Relaxed structures: amorphous P5Te50Se45

A learned potential made each cell by melting and quenching, and DFT then relaxed it at 0 K.

A cell of the glass, with its volume free (P4Se44Te49), relaxed in r2SCAN+rVV10:
97
Lattice="14.8114 0 0 0 14.8114 0 0 0 14.8114" pbc="T T T"
Te 3.492 12.989 0.237
Te 4.103 7.374 0.294
Te 1.754 2.054 0.432
Te 13.038 8.694 0.477
Se 11.536 12.401 0.647
P 9.244 6.352 1.03
Se 0.63 9.298 1.133
Se 13.071 1.307 1.264
Te 6.808 1.856 1.368
Te 5.2 10.337 1.441
Te 7.784 11.362 1.595
Te 14.756 11.536 2.236
Se 8.072 7.546 2.659
Te 2.253 13.015 2.693
Te 4.268 6.257 2.827
Se 8.95 2.187 2.885
Se 5.093 2.688 3.135
Se 12.392 2.472 3.209
Te 9.706 14.286 3.45
Te 6.864 5.481 3.572
Se 7.322 13.473 3.672
Te 14.62 3.587 3.861
Se 10.777 11.77 3.985
Se 11.2 5.411 4.079
Se 1.049 7.237 4.105
Te 4.608 9.11 4.059
Se 4.468 0.781 4.437
Se 14.279 14.191 4.431
Te 10.413 7.715 4.814
Te 0.994 1.273 5
Se 13.526 10.11 4.986
Se 2.647 4.192 5.134
Se 8.006 10.047 5.241
Te 1.156 9.538 5.276
Te 8.436 2.771 5.469
Se 6.385 0.192 5.611
Te 5.18 11.587 5.617
P 2.138 6.19 5.808
Se 10.78 3.938 5.851
Se 3.859 7.404 6.412
Te 9.82 11.561 6.363
Te 12.543 13.755 6.408
Te 12.512 8.298 6.605
Se 2.913 12.34 6.673
Se 7.369 8.412 6.769
Te 14.147 4.21 7.183
Se 9.354 0.531 7.569
Se 0.944 6.232 7.707
Te 13.133 0.962 8.125
Te 2.348 2.163 8.239
Te 5.683 9.799 8.213
Te 5.379 1.813 8.483
Te 8.252 2.686 8.56
Se 5.151 4.33 8.685
Se 10.763 9.343 8.678
Se 14.438 10.527 8.722
Se 3.238 11.781 8.934
Te 8.133 11.953 9.228
Te 11.19 6.815 9.267
Te 10.41 13.651 9.254
Te 0.545 14.58 9.397
Se 8.098 6.509 9.549
Te 13.146 4.312 9.821
Te 5.711 7.508 9.935
Se 3.682 13.853 10.033
Te 1.118 9.125 10.166
Te 13.762 12.457 10.53
Se 9.151 10.063 10.613
Te 2.586 2.225 10.96
Te 4.155 4.507 11.14
Se 0.358 5.232 11.061
Se 5.4 10.606 11.544
P 8.676 5.775 11.654
Te 14.214 7.531 11.799
Te 8.815 0.58 11.883
Te 6.819 2.553 11.959
Se 1.68 10.842 12.068
Te 5.332 13.109 12.081
Te 10.609 7.36 12.238
Te 12.417 14.493 12.433
Se 13.632 1.953 12.614
Se 3.574 9.689 12.798
Se 6.942 6.629 12.874
Se 13.007 9.988 13.079
Te 10.592 11.361 13.269
Se 5.255 1.313 13.49
Se 1.908 14.793 13.857
Te 7.939 12.857 14.027
Te 3.774 3.73 14.175
Se 10.492 3.27 14.265
Te 9.481 0.869 14.549
P 12.69 2.928 14.469
Se 2.153 5.816 14.471
Se 9.643 8.217 14.629
Se 13.519 4.843 14.726
Se 7.569 5.231 14.697
Te 13.86 13.18 14.658

A cell of the glass, with its volume free (P6Se45Te50), relaxed in r2SCAN+rVV10:
101
Lattice="14.9652 0 0 0 14.9652 0 0 0 14.9652" pbc="T T T"
Se 3.13 0.905 0.62
Se 10.673 13.974 0.611
Te 7.262 14.019 0.766
Te 0.425 2.31 1.148
Te 5.469 2.797 1.12
Te 13.082 14.039 1.246
Se 9.765 7.742 1.372
Se 9.099 4.196 1.502
Se 9.251 1.894 1.895
Se 2.206 7.948 1.923
Se 12.985 3.083 2.018
Te 3.456 5.665 2.075
Se 6.86 4.779 2.153
Se 1.54 13.759 2.781
Te 3.476 9.857 3.044
Se 1.402 4.559 3.194
Se 7.22 9.79 3.468
Se 4.972 12.705 3.53
Se 8.86 12.975 3.545
Se 3.79 1.273 3.616
Te 0.397 11.624 3.671
Te 12.448 6.664 3.913
P 3.341 14.061 4.124
Te 10.226 1.524 4.283
Te 13.562 3.723 4.403
Se 10.532 9.914 4.493
Te 8.772 6.091 4.613
Te 14.858 8.142 4.609
P 8.62 11.11 4.659
Te 13.185 13.109 4.833
Se 14.466 1.224 4.947
Te 6.695 7.849 5.138
Te 8.117 0.103 5.404
Te 2.359 9.922 5.636
Te 6.512 3.47 5.689
Te 2.334 4.631 5.657
Te 3.742 2.285 6.094
Te 10.985 6.403 6.249
Se 2.966 13.782 6.241
Te 11.917 11.148 6.264
Te 5.613 12.586 6.357
Se 3.369 7.845 6.79
Se 8.091 11.272 6.776
Se 11.65 0.37 7.021
Se 5.858 5.449 7.037
P 13.668 1.447 7.051
Te 14.171 8.7 7.294
Se 7.567 1.946 7.38
Se 0.187 14.917 7.947
Se 3.617 4.29 8.236
Se 13.393 5.119 8.414
Te 0.567 6.525 8.355
Se 1.467 3.112 8.658
Se 8.375 7.436 8.804
Te 14.388 11.911 8.834
Se 4.217 0.235 8.909
Te 4.774 8.353 8.946
Se 10.115 3.317 9.188
Te 5.781 13.216 9.305
Se 8.03 14.471 9.434
Te 11.172 0.924 9.625
Se 10.712 12.079 9.768
Se 11.998 6.192 9.993
Te 7.518 5.343 10.179
Te 14.077 14.286 10.296
Te 8.152 9.358 10.387
Te 13.766 9.804 10.435
Te 2.694 8.815 10.761
Se 10.808 10.017 10.818
P 1.315 3.05 10.887
P 11.277 4.21 10.933
Te 4.679 1.703 11.012
Se 2.43 4.927 11.348
Se 3.242 11.235 11.25
Se 14.199 2.761 11.387
Te 5.651 6.756 11.497
Te 8.945 13.107 11.489
Se 2.361 1.299 11.92
Se 9.782 5.191 12.346
Te 5.503 11.179 12.602
Te 11.007 1.462 12.708
Te 14.453 6.976 12.662
Se 13.004 13.052 12.683
P 14.877 11.822 12.885
Se 8.526 2.096 13.083
Te 7.033 14.948 13.139
Te 5.527 3.809 13.522
Se 0.833 8.796 13.818
Te 2.711 5.077 13.964
Te 10.501 11.808 14.037
Te 3.382 13.843 14.089
Te 14.142 0.756 14.203
Te 8.375 8.186 14.218
Te 11.627 4.745 14.275
Se 0.063 5.094 14.339
Se 14.08 10.324 14.395
Te 11.827 7.455 14.737
Se 4.576 10.041 14.734
Se 1.343 12.412 14.675
Te 5.655 7.704 14.799
Te 7.819 11.348 14.951

A cell of the glass, with its volume free (P4Se45Te50), relaxed in r2SCAN+rVV10:
99
Lattice="14.8737 0 0 0 14.8737 0 0 0 14.8737" pbc="T T T"
Se 14.594 9.127 0.23
Te 9.25 12.454 0.517
Se 7.507 2.834 0.589
P 3.711 11.899 0.806
Te 2.902 6.634 0.87
Se 5.96 11.621 0.87
Se 3.427 14.138 0.902
Te 8.399 5.251 1.111
Te 14.761 0.682 1.288
Te 12.56 4.694 1.347
Te 5.81 8.456 1.362
Se 12.597 1.926 1.621
Se 11.643 7.216 1.74
Se 9.037 1.551 1.795
Se 6.028 5.907 1.927
Se 8.335 8.81 1.939
P 13.37 8.563 1.971
Te 13.855 12.677 2.08
Te 3.748 2.731 2.414
Se 2.487 11.04 2.534
Se 12.312 10.344 2.639
Se 11.684 13.812 2.734
Te 1.975 4.912 2.86
Te 9.145 12.346 3.238
Se 5.906 14.769 3.387
P 14.824 7.615 3.467
Te 6.369 12.042 3.64
Te 13.088 4.288 4.074
Te 7.951 1.11 4.201
Se 0.434 9.507 4.545
Te 2.961 12.513 4.618
Te 0.342 1.095 4.74
Te 12.132 0.554 4.802
Te 9.587 4.975 4.847
Se 13.331 6.711 4.941
Te 3.271 7.166 5.004
Te 9.943 9.009 5.01
Te 3.228 1.755 5.059
Te 7.017 6.091 5.421
Se 0.784 13.479 5.465
Te 7.348 9.43 5.797
Te 13.072 11.596 6.242
Se 7.337 12.071 6.21
Se 2.006 3.672 6.388
Se 3.719 5.216 6.676
Se 3.788 9.02 6.679
Te 6.466 0.18 6.83
Se 10.662 5.946 6.907
Te 11.709 13.89 7.096
Te 11.477 9.602 7.257
Te 1.393 9.926 7.341
Te 6.621 3.103 7.521
Se 7.003 5.825 7.906
Se 3.396 14.485 7.944
Te 0.058 7.428 8.015
Te 12.534 2.682 8.132
Se 14.369 4.446 8.404
Te 10.315 4.185 8.735
Se 1.104 14.157 8.766
Se 8.006 14.761 8.834
Te 8.086 12.111 9.095
Te 8.967 8.878 9.285
Se 5.574 11.516 9.396
Se 3.518 7.427 9.754
Se 2.105 10.616 9.781
Se 11.371 12.533 10.031
Te 4.686 13.814 10.009
Te 5.894 2.514 10.106
Se 6.556 8.356 10.091
Se 3.684 3.825 10.382
Se 0.023 7.885 10.534
Te 13.121 10.672 10.518
Te 0.554 3.83 10.847
Se 12.104 14.651 10.781
Se 1.372 0.145 10.914
Te 10.752 7.447 10.986
P 2.127 8.693 10.984
Se 9.406 2.956 11.815
Te 4.161 5.93 11.789
Te 7.418 4.563 11.985
Se 8.241 12.175 12.005
Se 2.38 13.254 12.144
Te 8.542 0.548 12.338
Te 13.089 3.75 12.303
Se 11.75 9.454 12.268
Te 6.364 8.854 12.567
Se 6.156 11.508 12.666
Se 4.356 1.555 12.984
Se 12.629 6.11 13.057
Te 11.199 0.063 13.15
Se 8.728 6.215 13.649
Se 14.284 0.079 13.661
Te 1.17 3.62 13.793
Te 0.482 12.603 13.837
Se 3.009 10.684 14.026
Te 3.977 3.849 14.303
Te 0.441 6.601 14.271
Te 5.637 0.068 14.556
Te 9.44 9.714 14.759

A cell of the glass, with its volume free (P6Se45Te50), relaxed in r2SCAN+rVV10:
101
Lattice="14.8331 0 0 0 14.8331 0 0 0 14.8331" pbc="T T T"
Te 5.59 12.09 0.039
Se 6.495 6.242 0.082
Te 11.452 7.344 0.289
Te 2.479 7.12 0.423
Te 1.534 3.357 0.463
Te 2.462 13.629 0.614
Te 8.225 0.228 0.789
Te 0.178 0.351 0.945
Te 12.928 13.337 1.143
Se 13.673 6.896 1.153
Se 6.967 2.239 1.64
Te 10.966 10.235 1.579
Se 7.128 13.085 1.94
Te 5.161 9.965 1.979
Se 12.726 2.684 2.063
Te 9.911 5.79 2.146
Te 7.953 7.714 2.4
Se 2.016 10.083 2.374
P 11.061 1.394 2.848
Te 3.693 14.82 2.821
Te 14.277 9.967 2.943
Se 3.91 3.724 3.137
Se 4.484 7.643 3.553
Se 14.152 12.401 3.595
Se 14.593 3.107 3.677
Se 0.988 6.837 3.692
P 2.494 8.433 3.923
Te 9.426 9.568 3.92
Se 9.602 2.833 4.005
P 10.842 13.234 4.16
Te 4.104 12.697 4.541
Se 12.067 0.296 4.561
Se 12.86 5.214 4.588
Te 0.941 1.124 4.758
Se 12.02 7.499 4.824
Se 8.775 13.722 4.973
P 4.664 3.264 5.08
Se 6.337 4.786 5.126
Se 5.319 1.192 5.412
Te 14.367 8.28 5.76
Se 2.307 9.327 5.919
Te 12.078 11.799 5.911
Te 8.752 1.35 6.03
Se 7.762 8.336 6.14
Te 9.803 5.784 6.438
Te 5.766 9.947 6.389
Te 2.059 13.223 6.373
Te 14.471 5.201 6.601
Se 3.139 3.864 6.652
Se 14.368 1.628 6.925
Te 7.497 4.315 7.372
Se 10.59 1.39 7.683
Te 10.032 11.102 7.651
Te 3.526 0.29 7.837
Te 4.462 7.246 7.767
Te 6.869 11.987 8.006
Se 13.227 8.675 8.238
Se 14.388 14.495 8.252
Se 3.017 11.284 8.429
Te 4.618 4.579 8.715
Te 12.51 4.84 8.651
Se 9.854 6.858 8.733
Te 7.192 7.591 8.772
Se 1.322 6.116 9.204
Se 5.948 1.617 9.398
Se 4.669 12.522 9.39
Te 8.803 14.719 9.388
Se 10.523 12.808 9.536
Te 0.593 8.918 9.556
Te 13.856 11.316 9.653
Te 1.557 0.056 9.937
Se 13.955 3.328 10.081
Te 9.757 3.947 10.205
Te 4.143 9.236 10.343
Se 6.411 5.856 10.807
P 0.597 4.886 10.886
Se 10.145 9.453 11.198
P 5.8 0.658 11.375
Se 7.175 13.743 11.445
Se 2.31 3.522 11.478
Te 12.771 14.681 11.45
Se 10.211 1.834 11.673
Te 4.093 6.744 11.702
Te 14.616 12.567 12.027
Se 3.876 0.038 12.104
Te 12.478 8.91 12.098
Se 9.128 5.423 12.221
Se 6.495 2.462 12.646
Se 14.614 5.893 12.646
Te 3.153 10.635 12.663
Te 1.41 8.211 12.824
Se 11.434 5.307 12.918
Se 1.019 2.254 12.959
Te 8.604 8.644 13.078
Se 13.102 10.873 13.559
Te 11.483 2.754 13.834
Te 11.326 14.455 13.816
Te 5.057 8.19 14.393
Te 5.059 2.059 14.712
Se 3.708 4.62 14.773
Te 8.697 10.814 14.761

A cell of the glass, with its volume free (P4Se45Te50), relaxed in r2SCAN+rVV10:
99
Lattice="14.8106 0 0 0 14.8106 0 0 0 14.8106" pbc="T T T"
Se 11.118 0.713 0.177
Se 8.461 5.188 0.459
Te 10.943 4.343 0.694
Se 9.644 11.713 0.891
Se 1.004 5.59 1.221
Se 12.098 11.596 1.18
Se 12.014 6.514 1.327
Te 7.136 14.801 1.303
Te 0.734 11.977 1.361
Se 13.675 3.102 1.453
P 12.134 1.458 1.97
Se 6.174 2.181 2.196
Te 2.513 9.308 2.176
Te 2.27 14.372 2.167
Te 2.484 3.567 2.48
Te 10.107 7.845 2.809
Te 4.531 7.416 2.922
Se 10.663 2.888 2.98
Se 13.116 14.8 3.19
Te 0.388 6.802 3.375
Se 7.415 13.474 3.467
Te 4.211 1.492 3.744
Te 10.036 13.548 3.667
Se 0.165 11.975 3.843
Te 13.163 9.278 4.292
Se 8.183 9.372 4.293
Se 4.148 12.469 4.289
Se 13.695 5.15 4.534
Te 3.29 5.493 4.486
Te 0.211 2.698 4.736
Se 8.083 5.349 4.706
Se 11.434 7.438 4.937
Te 2.306 10.604 4.875
Se 1.421 0.203 5.35
Se 11.082 0.937 5.433
Te 10.139 11.519 5.773
Se 0.156 8.64 5.907
Te 5.993 11.714 5.932
Se 7.242 2.114 6.009
Te 7.224 7.789 6.03
Se 1.554 3.738 6.587
P 7.723 4.272 6.585
Te 12.741 2.717 6.688
Te 4.41 9.278 6.971
Te 9.141 0.88 7.116
Se 11.469 12.832 7.547
Te 2.32 1.036 7.571
Te 3.186 6.8 7.623
Se 13.619 11.908 7.55
Se 6.094 5.294 7.682
Se 9.584 4.194 7.84
Te 5.618 13.476 8.086
Se 7.489 9.595 8.165
Se 9.844 9.653 8.19
Te 9.493 6.906 8.295
Te 2.875 13.097 8.354
Se 13.253 9.76 8.519
Te 13.896 0.679 8.564
Se 11.93 6.445 9.063
Se 1.205 7.462 9.23
Te 1.646 9.944 9.756
Se 2.79 4.323 9.908
Te 8.592 12.885 10.03
Se 14.354 2.632 10.237
Te 5.514 3.688 10.186
Se 14.687 13.402 10.253
Se 8.582 1.378 10.531
Te 11.158 1.27 10.744
Te 11.965 10.202 10.72
Te 4.165 9.636 10.798
Te 1.928 2.099 11.089
Te 8.424 3.888 11.119
Te 4.805 14.588 11.107
P 11.651 6.743 11.358
Te 10.885 13.445 11.509
Se 6.067 7.287 11.702
Te 8.728 7.288 11.702
Se 13.775 7.462 11.801
Te 2.419 6.216 11.888
Se 4.986 2.099 12.243
Se 0.891 14.332 12.153
Se 11.735 4.699 12.32
Te 6.74 13.016 12.287
Te 14.472 5.02 12.473
Te 13.893 11.123 12.531
P 3.621 9.83 13.306
Te 9.264 10.877 13.361
Se 2.696 11.864 13.45
Se 3.775 4.751 13.602
Te 7.571 3.312 13.777
Te 13.407 14.538 13.772
Se 2.091 8.377 14.026
Te 14.751 2.186 14.105
Te 5.347 6.712 14.067
Te 8.979 8.219 14.255
Se 5.512 9.925 14.373
Te 12.868 9.617 14.627
Se 3.305 0.212 14.754
Te 4.803 12.845 14.775

A cell of the glass, with its volume free (P6Se45Te50), relaxed in r2SCAN+rVV10:
101
Lattice="14.8376 0 0 0 14.8376 0 0 0 14.8376" pbc="T T T"
Te 4.358 6.907 0.066
Te 4.461 12.825 0.325
Se 9.564 8.197 0.415
Te 13.17 12.457 0.488
Se 7.854 14.398 0.666
Te 4.838 2.138 0.888
Te 6.668 10.541 1.088
Te 0.994 2.611 1.229
Se 10.926 11.569 1.208
Se 0.96 6.29 1.5
Te 11.494 8.983 1.826
Se 13.341 3.014 1.937
Se 14.816 9.591 1.927
Se 2.119 12.768 1.927
Te 9.939 14.738 2.117
Te 7.634 7.911 2.187
Se 3.533 9.029 2.316
Te 5.852 14.734 2.288
Se 6.033 3.8 2.489
Te 9.582 2.655 2.627
P 1.505 8.172 2.6
Te 11.513 6.072 2.937
Te 14.393 12.258 3.03
Se 13.111 14.604 3.194
Se 1.704 1.599 3.292
Te 4.005 5.104 3.302
Se 9.075 5.72 3.384
Se 7.311 11.667 3.375
Se 3.315 11.925 3.807
Te 8.957 9.822 4.329
Se 1.348 7.33 4.648
Te 5.397 8.037 4.691
Te 10.662 11.961 4.762
Se 3.734 14.11 4.852
Se 9.394 2.382 5.203
P 7.664 0.896 5.299
Se 12.484 6.543 5.258
Se 12.609 10.419 5.434
Te 3.282 3.571 5.452
Te 12.476 14.71 5.64
Te 13.685 3.136 5.721
Te 5.58 10.688 5.796
Te 1.361 9.73 5.858
Se 7.3 7.382 6.407
Se 8.623 13.973 6.423
Te 0.092 0.739 6.505
Te 7.039 4.382 6.508
Te 11.24 8.504 6.533
Se 6.377 1.837 6.908
Se 1.016 12.522 7.045
Te 5.158 13.586 7.045
Se 4.638 4.895 7.246
Te 0.678 4.505 7.317
Te 14.758 8.422 7.805
Se 4.822 9.6 8.038
Te 11.512 3.931 8.147
Se 9.961 10.768 8.108
P 6.811 8.558 8.403
Se 11.311 1.374 8.585
Te 14.05 12.534 8.804
Te 3.106 14.18 8.921
Te 1.894 6.897 9.027
Te 8.8 14.755 8.998
Se 13.638 5.002 9.157
Se 7.077 12.718 9.372
Se 3.186 3.256 9.725
Se 9.366 6.628 9.771
Se 5.723 7.053 9.763
Te 14.486 1.847 10.133
P 10.211 10.513 10.263
Te 4.575 1.149 10.485
Se 12.057 9.101 10.501
Te 0.688 10.246 10.519
Se 6.922 3.937 10.591
Te 10.66 4.56 10.844
P 7.475 6.118 10.862
Se 11.289 12.463 11.008
Te 0.22 14.077 11.014
Se 2.318 8.194 11.249
Te 3.569 11.948 11.22
Te 11.682 1.487 11.445
Se 1.497 3.152 11.355
Se 8.643 9.909 11.521
Te 6.023 13.294 11.642
Te 8.919 0.639 12.026
Se 14.724 10.958 12.814
Te 6.34 3.174 13.009
Se 7.613 6.658 12.964
Te 12.485 9.553 12.953
Te 9.962 13.065 13.037
Te 13.407 6.646 13.124
Se 14.057 4.016 13.337
Te 3.981 4.646 13.278
Te 5.648 8.792 13.274
Se 3.572 10.626 13.53
Te 1.243 7.146 13.792
Se 3.229 14.812 13.786
Se 12.302 1.094 14.078
Te 0.72 0.242 14.178
P 12.468 3.246 14.662
Se 10.625 4.312 14.662
